Relaxed structures from a DFT study of the reaction Al (second layer) + Ge (top layer) → Al (top layer) + Ge (second layer) (direct exchange between the top two layers; the two bonded atoms swap places directly, with no adatom or vacancy to help) on clean Ge(001)-2×1

They can include metastable forms and reference structures, such as a clean host or a free molecule. Learned potentials proposed many of the starting structures, and made any amorphous part.

A slab (AlGe111H32, net moment 1 μB), relaxed in r2SCAN+rVV10 with the first 64 atoms held:
144
Lattice="16.001 0 0 0 16.001 0 0 0 22.5" pbc="T T F"
H 2 0.829 6
H 6 0.829 6
H 10.001 0.829 6
H 14.001 0.829 6
H 2 3.171 6
H 6 3.171 6
H 10.001 3.171 6
H 14.001 3.171 6
H 2 4.829 6
H 6 4.829 6
H 10.001 4.829 6
H 14.001 4.829 6
H 2 7.171 6
H 6 7.171 6
H 10.001 7.171 6
H 14.001 7.171 6
H 2 8.83 6
H 6 8.83 6
H 10.001 8.83 6
H 14.001 8.83 6
H 2 11.172 6
H 6 11.172 6
H 10.001 11.172 6
H 14.001 11.172 6
H 2 12.83 6
H 6 12.83 6
H 10.001 12.83 6
H 14.001 12.83 6
H 2 15.172 6
H 6 15.172 6
H 10.001 15.172 6
H 14.001 15.172 6
Ge 2 2 7
Ge 6 2 7
Ge 10.001 2 7
Ge 14.001 2 7
Ge 2 6 7
Ge 6 6 7
Ge 10.001 6 7
Ge 14.001 6 7
Ge 2 10.001 7
Ge 6 10.001 7
Ge 10.001 10.001 7
Ge 14.001 10.001 7
Ge 2 14.001 7
Ge 6 14.001 7
Ge 10.001 14.001 7
Ge 14.001 14.001 7
Ge 0 2 8.414
Ge 4 2 8.414
Ge 8.001 2 8.414
Ge 12.001 2 8.414
Ge 0 6 8.414
Ge 4 6 8.414
Ge 8.001 6 8.414
Ge 12.001 6 8.414
Ge 0 10.001 8.414
Ge 4 10.001 8.414
Ge 8.001 10.001 8.414
Ge 12.001 10.001 8.414
Ge 0 14.001 8.414
Ge 4 14.001 8.414
Ge 8.001 14.001 8.414
Ge 12.001 14.001 8.414
Ge 4.024 0.001 9.828
Ge 7.94 0 9.824
Ge 15.948 -0.001 9.818
Ge 4.051 3.994 9.817
Ge 7.976 4.002 9.832
Ge 12.035 4.008 9.841
Ge 15.976 3.998 9.822
Ge 4.014 8.002 9.822
Ge 7.953 7.997 9.837
Ge 12.018 7.997 9.827
Ge 15.931 8.002 9.823
Ge 4.062 12.002 9.817
Ge 7.986 12.004 9.816
Ge 12.068 12.002 9.819
Ge 15.994 12.002 9.82
Ge 12.02 15.998 9.822
Ge 1.975 0.002 11.143
Ge 9.975 0.006 11.14
Ge 2.02 3.999 11.138
Ge 1.964 8.004 11.135
Ge 2.036 12.003 11.143
Ge 10.03 12.012 11.129
Ge 10.001 4.036 11.188
Ge 9.989 7.975 11.171
Ge 5.982 0.009 11.341
Ge 6.006 3.994 11.321
Ge 14.021 3.999 11.327
Ge 5.97 7.977 11.324
Ge 13.971 7.992 11.339
Ge 6.028 12.005 11.317
Ge 14.04 12.001 11.319
Ge 13.984 15.998 11.317
Ge 2.013 2.002 12.532
Ge 10.017 1.997 12.53
Ge 1.955 6.004 12.518
Ge 2.013 10.001 12.529
Ge 10.071 10.007 12.504
Ge 2.009 14.003 12.531
Ge 10.014 14.003 12.527
Ge 9.991 6.035 12.659
Ge 6.031 2.008 12.814
Ge 14.022 1.99 12.776
Ge 5.939 5.984 12.779
Ge 13.994 5.985 12.804
Ge 5.984 9.995 12.76
Ge 14.024 10.01 12.782
Ge 6.003 13.997 12.787
Ge 14.021 14.001 12.776
Ge 0.098 1.866 14.123
Ge 3.927 2.137 14.13
Ge 11.947 2.112 14.112
Ge 3.86 5.865 14.083
Ge 0.072 6.128 14.123
Ge 0.1 9.871 14.121
Ge 8.095 10.013 14.067
Ge 3.919 10.129 14.134
Ge 11.944 10.137 14.105
Ge 3.92 13.875 14.129
Ge 11.938 13.886 14.109
Ge 0.098 14.129 14.126
Ge 8.09 14.143 14.127
Ge 8.139 1.853 14.153
Al 7.909 5.902 14.242
Ge 11.933 5.864 14.166
Ge 3.023 0.007 14.913
Ge 11.03 -0.001 14.91
Ge 0.983 4 14.909
Ge 9.002 7.941 14.948
Ge 3.005 7.995 14.903
Ge 0.995 11.998 14.913
Ge 9.091 12.067 14.899
Ge 9.1 3.917 15.006
Ge 11.417 8.026 15.253
Ge 3.37 4.015 15.729
Ge 0.618 7.998 15.736
Ge 3.385 12.005 15.743
Ge 11.467 12.007 15.723
Ge 0.632 15.999 15.74
Ge 8.644 15.98 15.749
Ge 11.488 3.949 15.755

A slab (AlGe111H32, net moment 1 μB), relaxed in r2SCAN+rVV10 with the first 64 atoms held:
144
Lattice="16.001 0 0 0 16.001 0 0 0 22.5" pbc="T T F"
H 2 0.829 6
H 6 0.829 6
H 10.001 0.829 6
H 14.001 0.829 6
H 2 3.171 6
H 6 3.171 6
H 10.001 3.171 6
H 14.001 3.171 6
H 2 4.829 6
H 6 4.829 6
H 10.001 4.829 6
H 14.001 4.829 6
H 2 7.171 6
H 6 7.171 6
H 10.001 7.171 6
H 14.001 7.171 6
H 2 8.83 6
H 6 8.83 6
H 10.001 8.83 6
H 14.001 8.83 6
H 2 11.172 6
H 6 11.172 6
H 10.001 11.172 6
H 14.001 11.172 6
H 2 12.83 6
H 6 12.83 6
H 10.001 12.83 6
H 14.001 12.83 6
H 2 15.172 6
H 6 15.172 6
H 10.001 15.172 6
H 14.001 15.172 6
Ge 2 2 7
Ge 6 2 7
Ge 10.001 2 7
Ge 14.001 2 7
Ge 2 6 7
Ge 6 6 7
Ge 10.001 6 7
Ge 14.001 6 7
Ge 2 10.001 7
Ge 6 10.001 7
Ge 10.001 10.001 7
Ge 14.001 10.001 7
Ge 2 14.001 7
Ge 6 14.001 7
Ge 10.001 14.001 7
Ge 14.001 14.001 7
Ge 0 2 8.414
Ge 4 2 8.414
Ge 8.001 2 8.414
Ge 12.001 2 8.414
Ge 0 6 8.414
Ge 4 6 8.414
Ge 8.001 6 8.414
Ge 12.001 6 8.414
Ge 0 10.001 8.414
Ge 4 10.001 8.414
Ge 8.001 10.001 8.414
Ge 12.001 10.001 8.414
Ge 0 14.001 8.414
Ge 4 14.001 8.414
Ge 8.001 14.001 8.414
Ge 12.001 14.001 8.414
Ge 7.975 -0.001 9.813
Ge 12.058 0.002 9.825
Ge 15.982 -0.001 9.821
Ge 4.014 3.999 9.821
Ge 7.962 4.002 9.828
Ge 12.029 4.001 9.823
Ge 15.941 3.999 9.822
Ge 4.062 8.003 9.822
Ge 7.988 8.002 9.829
Ge 12.047 7.997 9.84
Ge 15.983 8.002 9.824
Ge 4.019 12 9.828
Ge 7.943 12.001 9.829
Ge 12.012 12.003 9.827
Ge 15.94 12.001 9.82
Ge 4.049 15.998 9.814
Ge 1.971 4.001 11.143
Ge 2.031 8.004 11.14
Ge 1.969 11.997 11.142
Ge 2.025 15.998 11.141
Ge 10.012 15.999 11.132
Ge 9.998 4.028 11.159
Ge 10.013 8.029 11.182
Ge 9.973 11.996 11.156
Ge 5.983 4.002 11.311
Ge 13.981 4.002 11.333
Ge 6.028 8.019 11.327
Ge 14.029 8.002 11.33
Ge 5.977 11.987 11.336
Ge 13.976 11.995 11.321
Ge 6.015 15.977 11.306
Ge 14.028 15.995 11.329
Ge 2.001 1.998 12.528
Ge 10.052 2.01 12.517
Ge 2.003 6.003 12.528
Ge 2.002 10 12.537
Ge 2 13.999 12.529
Ge 10.01 14.012 12.53
Ge 10.038 6.006 12.584
Ge 9.964 10.032 12.584
Ge 5.953 1.984 12.74
Ge 14.012 1.992 12.786
Ge 5.983 6 12.761
Ge 14.006 6.003 12.794
Ge 6.037 10.003 12.819
Ge 13.994 10.005 12.788
Ge 5.994 13.995 12.789
Ge 14.006 13.99 12.784
Ge 3.904 1.863 14.13
Ge 8.036 1.916 14.072
Ge 11.926 1.867 14.116
Ge 0.093 2.126 14.123
Ge 0.094 5.874 14.119
Ge 3.913 6.136 14.12
Ge 3.926 9.866 14.122
Ge 0.083 10.126 14.124
Ge 8.081 13.829 14.126
Ge 0.088 13.863 14.126
Ge 3.908 14.121 14.126
Ge 11.919 14.084 14.117
Ge 8.017 6.085 14.159
Ge 11.944 6.157 14.161
Ge 11.93 9.84 14.155
Ge 8.087 10.069 14.211
Ge 9.002 3.999 14.806
Ge 3.02 4.004 14.904
Ge 0.989 8.002 14.914
Ge 3.014 11.987 14.912
Ge 11 11.959 14.919
Ge 9.087 15.89 14.916
Ge 0.985 15.994 14.912
Al 9.235 8.056 15.061
Ge 11.409 3.998 15.256
Ge 0.631 4.001 15.731
Ge 3.383 8.003 15.741
Ge 0.625 11.993 15.739
Ge 8.619 11.994 15.742
Ge 3.377 15.99 15.744
Ge 11.464 15.98 15.726
Ge 11.644 7.996 15.837

A slab (AlGe111H32, net moment 1 μB), relaxed in r2SCAN+rVV10 with the first 64 atoms held:
144
Lattice="16.001 0 0 0 16.001 0 0 0 22.5" pbc="T T F"
H 2 0.829 6
H 6 0.829 6
H 10.001 0.829 6
H 14.001 0.829 6
H 2 3.171 6
H 6 3.171 6
H 10.001 3.171 6
H 14.001 3.171 6
H 2 4.829 6
H 6 4.829 6
H 10.001 4.829 6
H 14.001 4.829 6
H 2 7.171 6
H 6 7.171 6
H 10.001 7.171 6
H 14.001 7.171 6
H 2 8.83 6
H 6 8.83 6
H 10.001 8.83 6
H 14.001 8.83 6
H 2 11.172 6
H 6 11.172 6
H 10.001 11.172 6
H 14.001 11.172 6
H 2 12.83 6
H 6 12.83 6
H 10.001 12.83 6
H 14.001 12.83 6
H 2 15.172 6
H 6 15.172 6
H 10.001 15.172 6
H 14.001 15.172 6
Ge 2 2 7
Ge 6 2 7
Ge 10.001 2 7
Ge 14.001 2 7
Ge 2 6 7
Ge 6 6 7
Ge 10.001 6 7
Ge 14.001 6 7
Ge 2 10.001 7
Ge 6 10.001 7
Ge 10.001 10.001 7
Ge 14.001 10.001 7
Ge 2 14.001 7
Ge 6 14.001 7
Ge 10.001 14.001 7
Ge 14.001 14.001 7
Ge 0 2 8.414
Ge 4 2 8.414
Ge 8.001 2 8.414
Ge 12.001 2 8.414
Ge 0 6 8.414
Ge 4 6 8.414
Ge 8.001 6 8.414
Ge 12.001 6 8.414
Ge 0 10.001 8.414
Ge 4 10.001 8.414
Ge 8.001 10.001 8.414
Ge 12.001 10.001 8.414
Ge 0 14.001 8.414
Ge 4 14.001 8.414
Ge 8.001 14.001 8.414
Ge 12.001 14.001 8.414
Ge 7.99 0 9.824
Ge 12.054 0.002 9.83
Ge 15.986 -0.002 9.82
Ge 4.018 4 9.828
Ge 7.956 4.001 9.831
Ge 12.016 4 9.833
Ge 15.936 4 9.823
Ge 4.054 8.005 9.814
Ge 7.99 8.001 9.825
Ge 12.054 7.998 9.83
Ge 15.986 8.003 9.82
Ge 4.013 12 9.824
Ge 7.935 12.001 9.822
Ge 12.015 12.001 9.824
Ge 15.939 12.001 9.82
Ge 4.054 15.996 9.814
Ge 2.029 0 11.14
Ge 1.968 4 11.141
Ge 2.029 8.003 11.14
Ge 1.967 12 11.143
Ge 9.967 12.002 11.141
Ge 10.023 0.017 11.166
Ge 9.979 4.002 11.177
Ge 10.024 7.986 11.168
Ge 14.033 0 11.322
Ge 5.986 3.999 11.327
Ge 13.977 4 11.336
Ge 6.019 8.018 11.305
Ge 14.033 8.001 11.321
Ge 5.969 12 11.329
Ge 13.975 12.001 11.325
Ge 6.02 15.982 11.305
Ge 2.001 1.999 12.53
Ge 2.001 6.003 12.527
Ge 2.001 10.001 12.533
Ge 10.005 10.005 12.535
Ge 2.001 14.002 12.529
Ge 10.005 14 12.534
Ge 10.034 2.011 12.587
Ge 10.034 5.991 12.589
Ge 5.979 1.972 12.753
Ge 14.006 1.987 12.785
Ge 5.977 6.026 12.754
Ge 14.007 6.013 12.786
Ge 5.999 10.001 12.789
Ge 14.01 10.001 12.781
Ge 5.998 13.998 12.791
Ge 14.01 14 12.782
Ge 3.915 1.862 14.12
Ge 8.013 1.95 14.145
Ge 0.089 2.128 14.118
Ge 0.09 5.871 14.117
Ge 8.01 6.039 14.147
Ge 3.912 6.136 14.118
Ge 3.914 9.87 14.128
Ge 11.928 9.882 14.121
Ge 0.088 10.128 14.128
Ge 8.084 10.164 14.131
Ge 8.084 13.829 14.132
Ge 0.09 13.871 14.126
Ge 3.911 14.129 14.126
Ge 11.927 14.121 14.121
Ge 11.95 1.907 14.151
Ge 11.95 6.097 14.15
Ge 0.987 0.002 14.912
Ge 3.026 3.998 14.899
Ge 0.987 7.997 14.913
Ge 9.054 8.079 14.895
Ge 3.013 11.999 14.913
Ge 11.023 12.001 14.917
Ge 9.057 15.911 14.895
Al 9.052 3.994 14.984
Ge 11.493 4.002 15.356
Ge 11.431 0 15.726
Ge 0.634 3.999 15.729
Ge 3.379 7.999 15.741
Ge 11.429 8.002 15.725
Ge 0.623 12 15.74
Ge 3.379 15.999 15.74
Ge 8.632 11.996 15.758

A slab (AlGe111H32, net moment 1 μB), relaxed in r2SCAN+rVV10 with the first 64 atoms held:
144
Lattice="16.001 0 0 0 16.001 0 0 0 22.5" pbc="T T F"
H 2 0.829 6
H 6 0.829 6
H 10.001 0.829 6
H 14.001 0.829 6
H 2 3.171 6
H 6 3.171 6
H 10.001 3.171 6
H 14.001 3.171 6
H 2 4.829 6
H 6 4.829 6
H 10.001 4.829 6
H 14.001 4.829 6
H 2 7.171 6
H 6 7.171 6
H 10.001 7.171 6
H 14.001 7.171 6
H 2 8.83 6
H 6 8.83 6
H 10.001 8.83 6
H 14.001 8.83 6
H 2 11.172 6
H 6 11.172 6
H 10.001 11.172 6
H 14.001 11.172 6
H 2 12.83 6
H 6 12.83 6
H 10.001 12.83 6
H 14.001 12.83 6
H 2 15.172 6
H 6 15.172 6
H 10.001 15.172 6
H 14.001 15.172 6
Ge 2 2 7
Ge 6 2 7
Ge 10.001 2 7
Ge 14.001 2 7
Ge 2 6 7
Ge 6 6 7
Ge 10.001 6 7
Ge 14.001 6 7
Ge 2 10.001 7
Ge 6 10.001 7
Ge 10.001 10.001 7
Ge 14.001 10.001 7
Ge 2 14.001 7
Ge 6 14.001 7
Ge 10.001 14.001 7
Ge 14.001 14.001 7
Ge 0 2 8.414
Ge 4 2 8.414
Ge 8.001 2 8.414
Ge 12.001 2 8.414
Ge 0 6 8.414
Ge 4 6 8.414
Ge 8.001 6 8.414
Ge 12.001 6 8.414
Ge 0 10.001 8.414
Ge 4 10.001 8.414
Ge 8.001 10.001 8.414
Ge 12.001 10.001 8.414
Ge 0 14.001 8.414
Ge 4 14.001 8.414
Ge 8.001 14.001 8.414
Ge 12.001 14.001 8.414
Ge 7.985 0 9.823
Ge 12.069 -0.001 9.819
Ge 4.008 3.998 9.82
Ge 7.936 4.004 9.835
Ge 11.999 4.008 9.834
Ge 15.929 4 9.821
Ge 4.062 8.003 9.821
Ge 7.988 7.996 9.837
Ge 12.06 7.997 9.828
Ge 15.989 8.005 9.823
Ge 4.023 11.997 9.826
Ge 7.939 12.001 9.824
Ge 12.023 12.007 9.82
Ge 15.947 12.001 9.82
Ge 4.061 15.998 9.82
Ge 15.995 15.999 9.819
Ge 10.035 0.006 11.136
Ge 1.96 3.996 11.136
Ge 2.031 8.001 11.138
Ge 1.974 11.996 11.143
Ge 9.977 12.011 11.132
Ge 2.035 15.999 11.146
Ge 9.961 4.063 11.178
Ge 10.038 8 11.165
Ge 5.957 4.012 11.328
Ge 13.964 4.008 11.331
Ge 6.018 7.983 11.332
Ge 14.034 8.004 11.325
Ge 5.978 11.978 11.338
Ge 13.981 12.004 11.319
Ge 6.027 15.987 11.325
Ge 14.041 15.994 11.316
Ge 2.002 2.001 12.53
Ge 10.022 2.025 12.506
Ge 1.955 5.996 12.517
Ge 2.013 9.998 12.537
Ge 10.018 10.023 12.517
Ge 2.005 13.996 12.53
Ge 10.006 14.012 12.531
Ge 9.95 6.035 12.644
Ge 5.973 1.994 12.77
Ge 14.024 1.99 12.765
Ge 5.948 5.993 12.801
Ge 14.001 6.01 12.796
Ge 6.035 9.977 12.807
Ge 14.017 10.01 12.775
Ge 5.997 13.984 12.786
Ge 14.015 13.999 12.782
Ge 11.942 1.837 14.082
Ge 3.906 1.863 14.137
Ge 8.086 1.947 14.071
Ge 0.09 2.122 14.121
Ge 0.073 5.868 14.123
Ge 3.857 6.123 14.086
Ge 11.938 6.191 14.146
Ge 3.935 9.854 14.129
Ge 11.938 9.882 14.107
Ge 0.092 10.129 14.122
Ge 8.149 10.062 14.125
Ge 8.077 13.787 14.127
Ge 0.094 13.863 14.129
Ge 3.914 14.116 14.127
Ge 11.928 14.117 14.115
Al 7.94 5.949 14.244
Ge 2.995 3.997 14.91
Ge 11.196 3.994 14.905
Ge 0.983 7.998 14.907
Ge 3.023 11.98 14.911
Ge 11.02 11.993 14.906
Ge 9.032 15.871 14.904
Ge 0.989 15.992 14.914
Ge 9.033 7.977 15.03
Ge 8.788 3.916 15.331
Ge 0.605 3.995 15.734
Ge 3.367 7.977 15.725
Ge 8.634 11.941 15.735
Ge 0.631 11.991 15.744
Ge 3.378 15.986 15.744
Ge 11.416 15.99 15.729
Ge 11.445 8.062 15.768
